Relaxed crystal structures

GaVO4 (Cmcm), no spin, relaxed in r2SCAN:
{"group": "Cmcm", "cell": {"a": 5.577, "b": 8.193, "c": 6.017}, "sites": [["Ga", "4a", 0, 0, 0], ["V", "4c", 0, 0.358, 0.25], ["O", "8f", 0, 0.238, 0.0297], ["O", "8g", 0.2337, 0.9794, 0.25]]}

Sr4Fe3O10 (I4/mmm), relaxed in r2SCAN:
{"group": "I4/mmm", "cell": {"a": 3.834, "c": 27.689}, "sites": [["Sr", "4e", 0, 0, 0.2988], ["Sr", "4e", 0, 0, 0.4315], ["Fe", "2a", 0, 0, 0], ["Fe", "4e", 0, 0, 0.1392], ["O", "4c", 0, 0.5, 0], ["O", "4e", 0, 0, 0.0703], ["O", "4e", 0, 0, 0.2081], ["O", "8g", 0, 0.5, 0.1384]]}

Sc2Cr2TiO8 (C2/m), relaxed in r2SCAN:
{"group": "C2/m", "cell": {"a": 10.507, "b": 5.82, "c": 4.908, "beta": 110.19}, "sites": [["Sc", "4i", 0.2736, 0, 0.8325], ["Ti", "2a", 0, 0, 0], ["Cr", "4h", 0, 0.265, 0.5], ["O", "4i", 0.1055, 0, 0.4151], ["O", "4i", 0.3901, 0, 0.584], ["O", "8j", 0.1186, 0.2278, 0.9113]]}
